Relaxed structures: amorphous SiO2/HfO2 with an oxide layer of 75% Ga and 25% Ho

Each slab has the added oxide between SiO2 below and HfO2 above. Learned potentials melted, quenched and relaxed it. DFT then relaxed only its middle, for up to 12 steps.

A slab (Ga6Hf24Ho2O108Si24), relaxed in r2SCAN:
164
Lattice="10.5 0 0 0 10.5 0 0 0 29" pbc="T T F"
O 7.487 4.775 5.296
O 4.785 4.361 5.405
O 6.222 2.207 5.568
O 9.976 4.324 5.73
O 2.153 3.563 5.765
O 9.567 6.902 5.761
Si 6.265 3.812 5.854
O 1.538 8.068 5.981
O 0.274 1.742 6.055
Si 8.825 5.439 6.059
O 6.051 10.086 6.128
O 8.296 1.01 6.222
O 9.984 9.557 6.15
Si 0.625 3.317 6.299
Si 3.409 4.463 6.288
O 2.889 5.972 6.31
O 4.306 8.141 6.385
Si 10.488 8.053 6.499
Si 9.77 0.587 6.643
Si 6.728 1.001 6.552
Si 2.859 7.511 6.75
Si 5.507 8.925 7.131
O 6.395 3.799 7.475
O 8.242 5.737 7.545
O 6.797 7.999 7.569
O 3.838 4.085 7.822
O 0.604 3.731 7.854
O 9.853 0.628 8.25
O 6.477 1.127 8.18
O 0.049 7.833 8.151
O 2.609 7.785 8.334
Si 7.15 6.618 8.363
O 4.895 9.647 8.45
Si 5.287 4.387 8.484
O 5.663 5.964 8.55
Si 1.284 8.124 9.177
Si 5.693 0.249 9.327
Si 0.721 3.464 9.463
O 1.161 9.68 9.65
Si 0.093 0.425 9.667
O 7.945 6.991 9.682
O 0.826 1.878 9.873
O 1.997 4.393 9.899
O 5.272 4.093 10.097
O 4.527 0.879 10.259
O 9.977 4.076 10.341
O 6.868 10.181 10.288
O 1.415 7.074 10.405
O 9.467 10.496 10.765
Si 2.055 5.657 10.92
Si 7.747 6.898 11.265
Si 5.116 5.133 11.372
O 3.614 5.841 11.388
Si 8.055 9.952 11.358
O 6.235 6.324 11.458
Si 4.144 0.501 11.816
Si 9.993 4.764 11.831
O 8.003 8.393 11.823
O 8.922 5.98 11.869
O 1.031 5.273 12.12
O 4.116 9.443 12.2
O 2.709 1.127 12.296
O 5.318 1.261 12.643
O 7.799 0.238 12.748
O 5.291 4.299 12.723
O 9.648 3.811 13.05
Si 6.696 1.178 13.448
O 7.277 2.686 13.503
Si 2.08 0.88 13.791
Ho 3.341 8.308 13.793
Si 6.369 3.994 13.913
O 0.72 1.677 14.017
O 1.644 9.806 14.007
O 7.307 5.27 14.141
O 1.339 7.255 14.182
Hf 10.182 3.115 14.785
O 6.34 0.555 14.93
O 3.235 1.254 14.875
O 9.112 8.114 14.986
O 5.482 3.452 15.147
Ga 8.473 6.271 15.09
O 5.13 8.03 15.08
O 1.543 3.96 15.261
Ga 1.266 5.847 15.32
Hf 0.553 8.665 15.457
O 9.86 5.175 15.724
Ho 7.038 8.938 15.847
O 8.999 2.043 15.902
O 3.146 5.853 15.924
Hf 4.825 1.761 15.956
O 2.76 8.631 16.002
O 7.384 6.825 16.442
Ga 2.807 4.173 16.615
O 0.643 7.083 16.773
Hf 4.246 7.333 16.755
Ga 7.993 1.289 17.178
O 0.8 10.027 17.214
O 6.206 1.355 17.408
O 4.146 3.262 17.4
O 3.925 0.477 17.463
O 8.303 9.943 17.529
Ga 2.615 9.717 17.551
O 5.865 8.409 17.706
O 1.437 4.624 17.883
Hf 10.159 5.739 17.948
O 8.334 4.781 18
O 5.101 5.847 18.069
Hf 7.036 6.445 18.376
O 3.358 8.194 18.448
Ga 10.487 0.655 18.518
O 8.954 1.901 18.676
O 9.031 7.314 18.729
O 1.196 1.904 18.822
Hf 4.916 1.215 19.14
Hf 4.856 4.24 19.4
Hf 8.292 9.103 19.445
O 6.331 2.708 19.536
Hf 8.213 3.531 19.586
Hf 1.715 3.564 19.613
Hf 4.965 8.69 19.62
O 3.596 2.604 19.767
O 10.215 4.656 19.847
O 9.948 10.143 19.945
O 6.452 10.286 19.87
O 3.17 5.097 20.036
O 6.741 5.082 19.998
O 6.754 7.721 19.951
O 3.7 10.298 19.967
O 8.447 3.808 21.649
O 1.45 3.81 21.652
O 4.952 3.806 21.651
O 1.454 9.059 21.656
O 4.947 9.058 21.65
O 8.449 9.057 21.653
O 1.449 1.087 21.848
O 4.947 1.086 21.849
O 8.449 1.084 21.847
O 1.45 6.337 21.847
O 4.95 6.335 21.845
O 8.45 6.336 21.847
Hf 3.199 5.223 22.133
Hf 6.699 5.223 22.133
Hf 10.199 5.224 22.134
Hf 3.198 10.472 22.138
Hf 6.697 10.473 22.135
Hf 10.199 10.474 22.137
Hf 1.449 2.56 23.237
Hf 4.949 2.56 23.238
Hf 8.448 2.561 23.235
Hf 1.451 7.809 23.239
Hf 4.95 7.809 23.235
Hf 8.45 7.809 23.238
O 3.2 3.855 23.609
O 6.699 3.857 23.611
O 10.196 3.857 23.608
O 3.203 9.104 23.615
O 6.697 9.106 23.609
O 10.198 9.105 23.613
O 3.197 1.413 23.664
O 6.699 1.414 23.659
O 10.198 1.415 23.662
O 3.201 6.662 23.66
O 6.7 6.664 23.659
O 10.2 6.664 23.661

A slab (Ga6Hf24Ho2O108Si24), relaxed in r2SCAN:
164
Lattice="10.5 0 0 0 10.5 0 0 0 29" pbc="T T F"
O 8.751 1.072 5.38
O 0.899 1.515 5.497
O 9.747 3.645 5.588
O 7.981 8.925 5.658
O 6.188 0.344 5.858
O 3.649 1.097 5.912
O 9.071 6.394 5.864
Si 9.928 2.061 5.968
Si 7.746 10.481 6.097
O 7.373 4.471 6.237
Si 8.949 4.845 6.369
Si 2.13 1.106 6.495
Si 8.864 7.868 6.539
O 10.311 8.581 6.618
Si 5.07 1.144 6.71
O 5.533 2.681 6.877
O 1.906 10.106 7.072
Si 6.373 3.944 7.387
O 9.815 1.931 7.597
O 2.064 2.247 7.629
O 8.029 0.079 7.703
O 5.334 5.141 7.728
Si 0.784 9.171 7.755
O 9.45 4.824 7.926
O 8.181 7.773 8.024
O 4.922 0.519 8.21
O 1.421 7.861 8.441
Si 9.256 0.728 8.536
O 7.304 3.575 8.681
O 10.433 10.126 8.767
O 3.167 4.187 8.877
Si 4.35 5.271 8.996
Si 2.384 2.801 9.092
O 3.718 6.763 9.076
Si 8.495 4.545 9.249
Si 7.727 7.493 9.503
Si 2.142 7.013 9.598
O 7.8 5.931 9.745
Si 4.648 0.873 9.755
O 6.216 8.019 9.78
O 3.32 1.726 9.888
O 8.869 1.208 10.047
O 1.103 2.905 9.988
O 1.251 5.778 10.034
O 5.201 4.919 10.333
O 8.695 8.363 10.482
O 4.527 9.953 10.514
O 5.8 1.675 10.582
O 9.171 3.992 10.569
O 2.29 7.811 11.05
Si 5.531 8.81 10.996
Ho 0.563 4.31 11.312
Si 9.002 1.355 11.65
Si 5.098 5.015 11.924
Si 8.339 8.969 11.926
O 4.673 7.883 11.976
O 6.75 9.371 11.955
Si 6.047 2.063 12.128
Si 3.218 7.237 12.243
O 9.188 10.314 12.249
O 7.665 2.025 12.306
O 10.341 2.095 12.3
O 3.579 5.615 12.276
O 5.266 3.485 12.549
O 6.264 5.89 12.577
O 8.644 7.79 12.974
O 5.254 1.166 13.234
O 2.323 2.679 13.241
Si 0.867 2.105 13.591
O 2.585 7.646 13.662
Ga 6.058 6.982 13.989
O 10.083 5.878 14.24
O 0.863 0.68 14.421
Si 9.031 7.104 14.422
Ho 0.968 8.999 14.356
O 5.157 8.48 14.469
Ga 5.42 10.26 14.486
Hf 3.977 2.553 14.661
O 0.171 3.023 14.747
O 7.606 6.509 14.955
O 7.062 0.184 15.132
O 9.722 8.3 15.225
O 3.926 0.631 15.255
O 5.09 6.013 15.275
O 2.119 5.798 15.714
O 5.492 3.317 15.774
Hf 0.356 4.91 15.842
Hf 3.476 7.227 15.773
O 2.199 8.88 16.018
Ga 0.347 1.595 16.097
O 2.648 2.862 16.073
Hf 6.691 4.93 16.23
O 8.531 4.16 16.253
Si 7.676 0.288 16.575
O 9.163 1.001 16.636
Ga 3.146 10.33 16.808
O 4.556 9.086 16.944
O 0.274 3.092 17.347
O 1.419 0.712 17.382
O 10.429 6.066 17.351
O 7.412 9.488 17.543
O 6.98 6.5 17.611
O 7.056 1.447 17.653
O 4.058 6.74 17.717
O 3.96 1.193 18.011
Hf 8.755 2.956 17.953
Hf 2.354 2.781 18.094
Hf 5.742 8.097 18.102
O 6.824 3.96 18.237
Ga 5.477 2.516 18.258
O 4.137 3.792 18.571
O 1.837 4.561 18.944
O 9.196 4.446 19.242
Hf 0.273 5.881 19.246
Hf 3.583 5.671 19.315
O 2.552 9.684 19.346
Hf 0.819 0.057 19.373
Hf 7.659 0.107 19.431
Hf 7.523 5.656 19.386
O 9.445 9.782 19.388
Ga 4.192 0.112 19.617
O 5.714 9.485 19.56
O 8.848 1.785 19.678
O 1.831 1.792 19.811
O 5.602 6.668 19.797
O 2.025 6.888 19.831
O 9.021 6.919 19.827
O 5.674 1.599 19.875
O 0.342 0.482 21.462
O 3.843 0.477 21.46
O 7.347 0.476 21.461
O 0.349 5.733 21.468
O 3.841 5.725 21.465
O 7.342 5.727 21.463
O 0.344 3.01 21.654
O 3.844 3.003 21.657
O 7.346 3.003 21.656
O 0.346 8.258 21.656
O 3.844 8.252 21.659
O 7.346 8.253 21.657
Hf 2.092 1.892 21.943
Hf 5.594 1.89 21.944
Hf 9.096 1.89 21.946
Hf 5.594 7.139 21.948
Hf 9.096 7.141 21.947
Hf 2.094 7.14 21.951
Hf 0.345 4.476 23.048
Hf 3.844 4.474 23.048
Hf 7.345 4.474 23.046
Hf 0.345 9.728 23.047
Hf 3.845 9.726 23.045
Hf 7.346 9.726 23.046
O 2.093 0.52 23.415
O 5.594 0.518 23.417
O 9.093 0.519 23.421
O 2.095 5.769 23.427
O 5.593 5.767 23.421
O 9.092 5.768 23.418
O 2.092 3.326 23.472
O 5.595 3.326 23.471
O 9.096 3.327 23.474
O 2.095 8.58 23.475
O 5.595 8.577 23.471
O 9.096 8.577 23.474

A slab (Ga6Hf24Ho2O108Si24), relaxed in r2SCAN:
164
Lattice="10.5 0 0 0 10.5 0 0 0 29" pbc="T T F"
O 8.5 3.417 5.021
O 6.526 1.433 5.54
Si 7.221 2.867 5.941
O 3.839 0.305 6.109
O 5.876 3.805 6.154
Si 9.366 3.855 6.411
Si 5.399 0.698 6.506
O 0.466 3.497 6.631
O 9.153 5.465 6.563
O 6.089 9.77 6.774
O 1.533 9.385 6.96
Si 2.679 0.043 7.257
O 8.234 2.994 7.293
O 3.312 3.668 7.254
O 7.688 7.738 7.351
O 1.906 1.447 7.489
Si 4.943 3.433 7.464
Si 1.785 3.06 7.556
O 5.182 1.82 7.696
Si 8.811 6.591 7.684
O 10.291 7.312 7.876
Si 6.584 8.789 7.941
Si 1.046 8.331 8.139
O 5.672 4.279 8.644
O 2.461 7.602 8.583
O 5.242 8.067 8.564
O 3.459 9.999 8.603
O 8.081 5.749 8.881
O 7.314 9.8 8.99
O 1.367 3.552 9.052
Si 3.756 8.474 9.135
O 0.505 9.265 9.353
Si 6.914 4.861 9.616
O 9.201 0.574 10.256
O 7.927 3.772 10.313
Si 7.952 10.028 10.448
Si 1.548 3.183 10.643
Si 10.228 9.828 10.597
O 3.36 8.472 10.693
O 6.11 5.702 10.774
O 8.961 8.811 10.929
O 2.863 2.255 11.044
O 0.014 2.741 11.049
O 4.433 0.204 11.4
Si 9.142 3.585 11.39
O 1.832 4.501 11.515
O 5.831 8.195 11.488
O 6.951 10.459 11.631
O 1.253 6.953 11.654
O 0.809 10.196 11.709
O 9.767 5.034 11.907
Si 2.709 7.655 11.923
Si 4.111 1.688 11.977
O 5.602 2.452 12.015
Si 5.521 6.657 11.968
Si 5.553 9.701 12.042
Si 0.797 5.504 12.246
O 3.884 6.57 12.198
O 8.334 2.8 12.567
Si 6.827 2.524 13.104
O 2.358 8.697 13.144
Si 1.02 9.653 13.218
O 6.128 6.292 13.412
O 3.803 1.659 13.568
O 5.213 9.601 13.6
O 10.164 8.922 13.683
O 1.094 5.465 13.853
O 1.135 0.415 14.21
O 7.078 1.346 14.246
O 6.474 3.676 14.201
O 3.628 4.697 14.342
Ga 5.354 5.133 14.559
Ga 2.514 1.452 14.746
Si 2.119 4.641 14.828
O 1.548 3.085 14.856
Ga 6.194 10.336 14.867
Ga 9.275 9.416 15.13
O 7.482 9.026 15.201
O 5.31 7.642 16.045
Ho 6.918 2.787 16.164
O 9.613 7.891 16.173
O 1.925 7.982 16.197
O 9.33 0.346 16.338
Ho 0.116 2.194 16.277
O 5.641 0.586 16.432
O 5.716 4.709 16.368
O 1.994 5.147 16.362
O 2.127 1.032 16.532
O 8.941 3.657 16.538
Ga 7.051 7.867 16.544
Ga 3.669 7.82 16.658
Si 0.506 7.794 16.916
O 7.47 6.492 17.773
O 0.324 6.487 17.937
O 3.76 6.527 18.062
O 0.465 9.012 18.103
O 7.308 9.116 18.091
O 3.786 9.164 18.058
O 7.397 1.281 18.17
O 0.422 3.832 18.168
Hf 9.041 4.951 18.152
O 0.267 1.155 18.291
O 3.818 3.977 18.289
O 7.195 3.954 18.313
Hf 5.503 5.205 18.311
Hf 5.606 0.122 18.411
Hf 9.026 0.073 18.43
Hf 2.166 0.181 18.358
O 3.912 1.178 18.39
Hf 2.112 5.156 18.351
O 5.645 6.766 19.723
Hf 7.394 7.8 19.7
Hf 3.814 7.911 19.738
Hf 0.344 2.599 19.802
Hf 3.863 2.637 19.795
Hf 7.342 2.608 19.815
O 9.087 6.687 19.804
Hf 0.321 7.79 19.811
O 2.076 1.507 19.949
O 2.044 6.717 19.852
O 5.663 1.5 20.003
O 9.064 1.464 20.019
O 9.107 4.029 20.054
O 5.54 9.277 20.123
O 9.1 9.256 20.094
O 2.048 4.024 20.194
O 5.547 4.056 20.198
O 2.116 9.273 20.155
O 0.333 2.91 21.847
O 3.83 2.903 21.849
O 0.331 8.16 21.848
O 3.832 8.154 21.84
O 7.332 8.158 21.844
O 7.327 2.906 21.851
O 0.333 0.186 22.034
O 3.833 0.181 22.042
O 7.334 0.186 22.037
O 0.33 5.437 22.045
O 3.831 5.428 22.036
O 7.333 5.433 22.039
Hf 2.079 4.318 22.331
Hf 5.582 4.314 22.33
Hf 9.082 4.32 22.332
Hf 2.082 9.568 22.326
Hf 5.583 9.568 22.326
Hf 9.083 9.569 22.327
Hf 0.334 1.653 23.429
Hf 3.832 1.652 23.433
Hf 7.333 1.651 23.432
Hf 0.332 6.907 23.433
Hf 3.833 6.902 23.424
Hf 7.333 6.904 23.427
O 2.078 2.945 23.805
O 5.578 2.947 23.809
O 9.084 2.945 23.802
O 5.582 5.755 23.85
O 2.084 8.197 23.799
O 5.581 8.197 23.798
O 9.082 8.199 23.8
O 2.081 0.503 23.855
O 5.585 0.505 23.854
O 9.083 0.503 23.855
O 2.084 5.756 23.856
O 9.08 5.757 23.861

A slab (Ga6Hf24Ho2O108Si24), relaxed in r2SCAN:
164
Lattice="10.5 0 0 0 10.5 0 0 0 28" pbc="T T F"
O 1.021 2.878 5.105
O 8.848 3.365 5.085
O 9.662 0.844 5.235
O 8.934 8.699 5.232
O 3.728 3.622 5.27
O 1.872 5.429 5.292
O 8.555 5.945 5.314
O 5.6 1.878 5.573
Si 10.038 2.383 5.625
O 6.349 4.383 5.567
Si 2.183 3.877 5.7
Si 7.954 4.515 5.831
O 3.03 7.819 5.919
Si 5.149 3.364 6.019
Si 9.135 7.288 6.034
Si 8.817 10.15 5.967
O 4.617 9.996 6.088
O 7.244 10.468 6.084
Si 1.817 6.752 6.247
O 0.26 7.228 6.212
Si 5.798 0.552 6.464
Si 4.233 8.568 6.754
O 5.679 7.827 6.949
O 10.024 2.492 7.253
O 2.139 3.711 7.321
O 8.171 4.303 7.446
O 8.223 7.359 7.393
O 9.385 9.998 7.468
O 4.959 3.397 7.646
O 2.187 6.271 7.758
O 5.723 0.973 8.046
Si 6.803 7.678 8.118
Si 9.48 3.697 8.195
O 0.044 4.913 8.297
O 3.749 8.803 8.268
O 1.15 9.013 8.266
Si 1.66 4.864 8.354
Si 10.202 9.527 8.75
Si 5.325 2.336 8.819
O 6.472 6.358 9.014
O 6.808 8.969 9.068
Si 2.487 9.081 9.275
O 0.018 0.466 9.529
O 9.327 2.944 9.593
O 6.573 2.914 9.674
O 9.289 8.707 9.793
O 2.68 0.033 9.948
O 8.009 0.6 9.912
O 4.136 2.12 9.89
O 1.977 4.707 9.947
Si 9.379 1.425 10.134
Si 7.889 9.509 10.136
Si 6.132 6.311 10.591
O 2.206 8.114 10.572
Si 3.741 0.862 10.862
O 10.097 5.494 10.918
O 5.101 7.436 10.982
O 5.614 4.868 11.094
Si 6.5 3.501 11.171
O 5.021 10.448 11.162
Si 1.114 4.998 11.303
O 7.623 6.53 11.371
O 9.547 1.627 11.719
O 7.994 3.971 11.654
Si 8.732 5.385 11.749
O 7.505 9.187 11.653
Ga 5.598 8.934 11.832
O 0.914 3.595 12.143
O 5.959 2.474 12.241
O 1.775 6.166 12.212
Si 1.999 7.81 12.18
O 3.137 1.353 12.286
Si 10.451 2.429 12.754
O 0.656 8.556 12.821
O 3.255 8.241 13.118
O 9.066 5.76 13.298
Ho 8.202 7.954 13.436
O 0.803 1.224 13.463
O 6.059 8.277 13.502
Ga 6.044 2.368 14.007
O 9.542 3.071 13.967
Ga 0.36 9.929 14.034
Hf 2.872 1.376 14.23
O 4.292 2.988 14.526
O 9.102 9.649 14.504
O 7.005 1.067 14.707
Hf 4.512 8.448 14.724
O 4.118 10.429 14.72
Ga 8.373 4.898 14.808
O 6.679 3.991 14.93
Ga 4.877 4.688 15.155
O 4.183 6.374 15.2
O 7.811 6.603 15.289
O 1.601 10.337 15.351
O 1.611 2.622 15.544
Ga 10.293 2.708 15.599
O 6.383 8.838 16.048
Hf 7.694 10.341 16.031
O 9.327 4.192 16.328
O 3.378 8.444 16.542
O 9.265 1.528 16.684
O 3.624 1.483 16.907
O 4.264 4.554 16.947
O 1.66 5.044 16.922
O 8.791 8.725 17.032
Hf 7.374 7.186 17.134
Hf 2.674 10.176 17.107
Hf 2.582 3.281 17.245
Hf 2.975 6.573 17.185
O 6.674 1.123 17.422
Hf 7.631 3.062 17.426
O 7.166 5.048 17.52
O 5.598 6.945 17.92
O 1.091 7.303 17.887
O 0.935 10.241 18.122
O 0.944 2.903 18.3
Ho 10.409 5.044 18.289
Hf 10.122 8.507 18.49
Hf 10.197 1.31 18.572
Hf 4.957 1.462 18.55
Hf 5.335 5.075 18.62
O 6.17 3.159 18.776
O 8.943 6.766 18.79
O 8.926 3.075 18.916
O 3.748 10.336 18.891
O 3.663 3.078 19.004
O 3.495 6.205 18.999
O 9.004 10.254 19.056
O 4.896 1.413 20.644
O 10.143 1.41 20.624
O 4.893 4.912 20.643
O 10.143 4.905 20.628
O 4.896 8.407 20.642
O 10.143 8.411 20.626
O 2.367 1.409 20.831
O 7.614 1.406 20.828
O 2.369 4.906 20.833
O 7.614 4.908 20.821
O 2.37 8.411 20.832
O 7.615 8.406 20.818
Hf 3.486 3.157 21.129
Hf 8.732 3.158 21.106
Hf 3.486 6.659 21.126
Hf 8.734 6.657 21.106
Hf 3.484 10.16 21.125
Hf 8.732 10.157 21.105
Hf 0.891 1.407 22.214
Hf 6.15 1.405 22.225
Hf 0.895 4.904 22.216
Hf 6.151 4.907 22.222
Hf 0.895 8.408 22.213
Hf 6.152 8.404 22.221
O 4.856 3.161 22.602
O 7.299 3.158 22.639
O 10.101 3.156 22.581
O 2.041 6.657 22.643
O 4.855 6.659 22.602
O 7.299 6.657 22.637
O 10.102 6.658 22.58
O 2.04 10.157 22.646
O 4.855 10.16 22.597
O 7.298 10.151 22.639
O 10.099 10.163 22.579
O 2.043 3.155 22.65

A slab (Ga6Hf24Ho2O108Si24), relaxed in r2SCAN:
164
Lattice="10.5 0 0 0 10.5 0 0 0 29" pbc="T T F"
O 0.058 4.29 5.321
O 0.013 8.662 5.313
O 9.067 2.102 5.43
O 8.322 10.027 5.392
O 1.52 6.485 5.564
O 8.272 7.332 5.587
O 6.614 1.457 5.711
O 2.605 4.09 5.686
O 2.578 8.879 5.653
O 8.034 4.657 5.783
Si 9.26 3.594 5.99
Si 1.286 8.006 6.042
Si 9.034 8.709 5.963
Si 8.101 0.973 6.066
Si 1.323 4.971 6.061
O 4.821 10.1 6.076
O 4.25 2.17 6.17
O 4.728 7.453 6.207
O 4.949 4.838 6.509
Si 3.943 8.838 6.503
Si 5.319 1.043 6.566
Si 3.852 3.66 6.599
Si 8.076 6.075 6.59
Si 5.199 6.271 7.213
O 6.773 6.34 7.474
O 9.481 3.463 7.607
O 9.126 8.83 7.587
O 8.233 0.871 7.689
O 1.112 4.947 7.689
O 9.29 6.03 7.672
O 1.049 8.034 7.654
O 3.565 8.89 8.082
O 5.707 0.946 8.157
O 3.523 3.583 8.159
Si 10.117 4.784 8.311
Si 10.39 8.672 8.59
O 4.507 6.543 8.661
Si 7.152 0.854 8.908
O 1.491 1.993 8.935
O 0.475 10.075 9.138
Si 2.744 2.917 9.33
Si 3.924 7.903 9.332
O 7.654 2.208 9.71
O 9.611 4.415 9.823
O 10.034 7.789 9.908
Si 0.955 0.844 9.977
O 3.925 2.032 9.992
O 6.983 10.152 9.993
O 2.734 7.328 10.276
O 4.869 8.808 10.274
Si 8.284 3.546 10.431
O 2.145 3.926 10.464
O 7.001 4.521 10.601
O 10.275 1.503 10.8
O 2.187 0.5 11.068
Si 5.893 9.729 11.142
Si 3.537 1.342 11.383
Si 10.052 7.891 11.533
O 4.909 0.521 11.777
Si 2.515 7.022 11.858
O 8.709 3.322 12.003
Si 2.392 3.948 12.057
O 0.968 7.36 12.123
O 9.742 9.351 12.064
O 5.387 6.15 12.232
O 8.916 6.901 12.189
O 7.385 0.591 12.342
Ga 10.245 2.453 12.313
Ga 6.53 4.775 12.296
O 3.387 2.659 12.389
O 2.754 5.473 12.407
O 6.14 8.753 12.443
O 3.547 7.924 12.711
O 1.064 3.619 12.973
Si 5.11 7.518 13.012
Ga 8.888 10.487 13.134
Ga 6.084 1.492 13.174
O 10.257 1.161 13.611
O 6.15 3.296 13.552
Si 8.722 6.535 13.74
O 7.577 5.393 13.79
O 2.592 0.534 14.272
O 5.48 0.461 14.512
O 10.067 5.984 14.462
O 5.405 7.545 14.571
Ga 0.921 0.243 14.822
O 8.407 7.731 14.816
O 8.355 0.031 14.974
Ho 0.621 4.229 15.119
O 0.504 9.002 15.05
O 9.097 3.365 15.216
Ho 6.618 9.155 15.169
Hf 7.199 3.994 15.294
Hf 3.858 0.552 15.729
Ga 8.874 1.525 15.881
Hf 10.193 7.567 15.999
O 0.25 1.406 16.204
O 3.82 2.412 16.248
O 7.114 2.33 16.48
O 1.063 6.135 16.476
O 7.053 5.27 16.747
O 5.246 9.743 16.744
O 2.469 10.267 17.026
O 1.386 3.672 17.118
O 3.931 5.215 17.506
O 10.443 8.785 17.73
O 9.386 6.459 17.794
O 8.825 1.025 17.863
Hf 3.38 3.286 17.927
O 7.573 8.569 17.909
Hf 0.374 2.058 18.174
Hf 0.534 5.334 18.253
O 3.716 8.288 18.378
Hf 7.024 2.335 18.511
O 9.811 3.743 18.469
Hf 7.546 6.135 18.451
Hf 5.613 9.061 18.509
Hf 1.891 9.252 18.519
O 5.165 2.889 18.725
Hf 9.01 9.752 18.743
O 5.782 7.013 18.925
O 2.2 1.943 18.978
Hf 3.729 6.367 18.963
O 6.35 0.4 19.071
O 0.413 0.1 19.291
O 1.655 7.193 19.329
O 7.167 4.336 19.392
O 2.239 4.691 19.427
O 7.972 1.808 20.329
O 2.9 9.821 20.413
O 0.075 2.272 20.53
O 10.379 5.558 20.579
O 8.059 6.578 20.692
O 8.231 9.409 20.748
O 4.642 5.792 20.808
O 5.546 9.166 20.889
Hf 1.435 0.616 21.089
Hf 1.149 3.961 21.054
Hf 6.134 4.274 21.075
Hf 6.576 0.512 21.157
O 5.439 2.352 21.229
Hf 1.041 7.223 21.311
O 0.583 9.192 21.425
O 2.462 2.512 21.581
Hf 6.713 7.696 21.837
Hf 9.133 2.197 21.999
O 7.767 3.692 22.121
O 2.078 5.418 22.06
Hf 8.922 5.505 22.217
Hf 3.921 9.332 22.292
O 6.644 5.768 22.523
O 2.625 7.746 22.518
Hf 9.306 9.476 22.458
O 10.454 0.748 22.61
O 10.229 3.885 22.642
Hf 3.932 6.005 22.623
O 7.956 0.654 22.665
Hf 4.048 2.103 22.662
O 10.005 7.165 22.703
O 2.726 0.394 22.822
O 5.24 0.413 22.783
O 4.379 4.053 23.137
O 5.01 7.718 23.056
O 7.772 8.454 23.229

A slab (Ga6Hf24Ho2O108Si24), relaxed in r2SCAN:
164
Lattice="10.5 0 0 0 10.5 0 0 0 29" pbc="T T F"
O 4.976 3.59 5.405
O 7.311 4.863 5.457
O 5.118 6.359 5.465
O 6.064 8.851 5.517
O 5.819 0.955 5.606
O 8.28 0.032 5.738
O 8.697 2.614 5.711
O 0.345 1.408 5.784
O 3.318 1.573 5.883
Si 5.746 4.946 5.921
O 3.46 8.271 6.12
Si 6.719 10.214 6.142
Si 4.845 2.131 6.157
O 9.864 5.05 6.214
Si 5.002 7.804 6.195
Si 9.296 1.217 6.287
Si 8.514 4.124 6.269
Si 1.825 1.175 6.461
O 1.703 10.051 6.467
O 1.164 7.209 6.672
Si 2.095 8.552 6.947
Si 0.31 5.913 7.246
O 5.679 4.941 7.554
O 1.847 2.175 7.749
O 5.481 2.404 7.667
O 7.958 3.794 7.765
O 5.318 7.782 7.795
O 6.62 9.999 7.779
O 9.252 0.925 7.917
O 1.253 4.799 7.979
Si 6.4 3.652 8.238
O 9.771 6.56 8.271
O 2.117 8.838 8.545
Si 1.799 3.466 8.728
Si 5.643 9.071 8.728
O 8.858 8.914 8.946
O 4.357 10.012 9.046
Si 9.114 0.026 9.238
O 2.199 0.688 9.591
Si 9.489 7.555 9.601
Si 2.886 9.775 9.582
O 0.573 2.864 9.685
O 2.992 3.622 9.826
O 6.37 3.31 9.857
O 7.813 0.588 9.988
O 6.298 8.863 10.162
O 10.302 0.367 10.32
O 0.375 7.907 10.34
Si 1.004 1.451 10.37
O 8.463 7.217 10.871
Si 6.829 10.217 10.903
O 2.802 8.965 10.958
O 2.331 6.277 11.064
O 5.691 0.814 11.179
Si 6.025 2.439 11.219
Si 1.741 7.761 11.193
Si 3 3.101 11.404
O 1.902 1.912 11.654
O 4.578 2.949 11.762
O 7.676 9.576 12.126
Si 7.757 7.891 12.23
O 7.153 2.568 12.373
O 6.239 7.451 12.559
O 2.646 4.061 12.657
Ga 1.983 5.8 12.823
O 1.488 7.858 12.797
O 9.743 1.601 13.483
O 0.28 5.695 13.5
Ga 7.966 1.5 13.56
O 8.636 7.685 13.581
Ga 10.494 7.771 13.794
Ga 4.06 4.224 13.987
O 10.273 9.597 14.042
O 5.709 5.072 14.124
O 3.334 5.973 14.082
Hf 5.022 7.119 14.098
Si 0.161 0.64 14.426
O 1.702 1.011 14.476
O 3.821 8.562 14.819
O 7.319 0.512 14.937
O 4.133 2.825 15.028
O 8.802 4.978 15.001
Si 10.356 5.407 15.064
Ga 2.844 1.778 15.647
O 0.015 7.044 15.586
Ho 8.597 9.289 15.606
Hf 7.024 5.085 15.687
O 6.198 7.14 15.655
O 0.755 4.295 15.769
O 10.025 0.578 15.94
O 3.971 0.342 16.162
Si 3.438 9.299 16.18
O 6.741 3.334 16.568
Ho 6.097 1.073 16.78
O 1.938 9.202 16.881
O 1.957 2.119 17.267
O 7.161 9.15 17.311
O 4.363 8.707 17.421
O 7.447 5.978 17.462
O 2.008 5.837 17.601
O 9.836 9.168 17.588
O 4.894 5.591 17.713
O 10.01 5.717 17.736
Hf 0.473 0.57 17.777
O 4.716 2.393 17.8
O 9.983 2.37 17.805
Hf 0.758 4.054 17.8
Hf 0.69 7.42 17.828
Hf 6.01 7.435 17.846
Ga 5.75 3.925 18.186
O 7.456 0.832 18.58
O 2.055 0.362 19.095
Hf 3.304 2.123 19.134
Hf 3.351 5.734 19.108
Hf 8.401 9.338 19.054
Hf 8.581 2.359 19.225
O 2.189 3.892 19.213
O 7.36 3.97 19.171
Hf 8.582 5.786 19.156
Hf 3.351 9.264 19.206
O 2.097 7.665 19.267
O 7.357 7.591 19.38
O 9.894 7.517 19.541
O 4.557 0.417 19.634
O 9.831 0.455 19.559
O 9.899 4.082 19.645
O 4.669 7.485 19.587
O 4.603 4.023 19.709
O 8.71 2.249 21.271
O 3.459 2.253 21.272
O 3.461 5.746 21.266
O 8.709 5.751 21.267
O 3.459 9.262 21.264
O 8.707 9.261 21.263
O 5.985 2.248 21.46
O 0.734 2.251 21.47
O 0.732 5.748 21.464
O 5.983 5.744 21.467
O 5.981 9.247 21.464
O 0.732 9.252 21.46
Hf 4.866 0.498 21.752
Hf 10.116 0.501 21.755
Hf 4.866 3.994 21.758
Hf 10.118 3.997 21.758
Hf 4.872 7.496 21.754
Hf 10.119 7.501 21.75
Hf 2.204 5.748 22.849
Hf 7.454 9.249 22.849
Hf 2.203 9.252 22.848
Hf 2.203 2.249 22.858
Hf 7.449 2.245 22.853
Hf 7.454 5.745 22.852
O 3.492 0.501 23.226
O 8.741 0.497 23.227
O 3.494 3.999 23.23
O 8.742 4 23.226
O 3.496 7.502 23.219
O 8.746 7.502 23.22
O 1.05 0.498 23.282
O 6.299 0.498 23.278
O 1.053 4.002 23.284
O 6.302 3.993 23.282
O 1.057 7.5 23.272
O 6.307 7.496 23.278
